Relaxed crystal structures

Sc4HfN4 (Cm), relaxed in r2SCAN:
{"group": "Cm", "cell": {"a": 10.138, "b": 4.488, "c": 7.155, "beta": 134.88}, "sites": [["Sc", "2a", 0, 0, 0], ["Sc", "2a", 0.1883, 0, 0.7991], ["Sc", "2a", 0.3912, 0, 0.5828], ["Sc", "2a", 0.6126, 0, 0.4276], ["Hf", "2a", 0.8144, 0, 0.2069], ["N", "2a", 0.0969, 0, 0.3977], ["N", "2a", 0.3019, 0, 0.203], ["N", "2a", 0.706, 0, 0.81], ["N", "2a", 0.9012, 0, 0.6008]]}

Sc4HfN4 (R-3m), relaxed in PBEsol:
{"group": "R-3m", "cell": {"a": 3.178, "c": 39.082}, "sites": [["Sc", "6c", 0, 0, 0.204], ["Sc", "6c", 0, 0, 0.3995], ["Hf", "3a", 0, 0, 0], ["N", "6c", 0, 0, 0.1002], ["N", "6c", 0, 0, 0.301]]}

Sc4HfN4 (I4/m), relaxed in PBEsol:
{"group": "I4/m", "cell": {"a": 7.102, "c": 4.472}, "sites": [["Hf", "2a", 0, 0, 0], ["Sc", "8h", 0.1878, 0.3919, 0], ["N", "8h", 0.0975, 0.7054, 0]]}
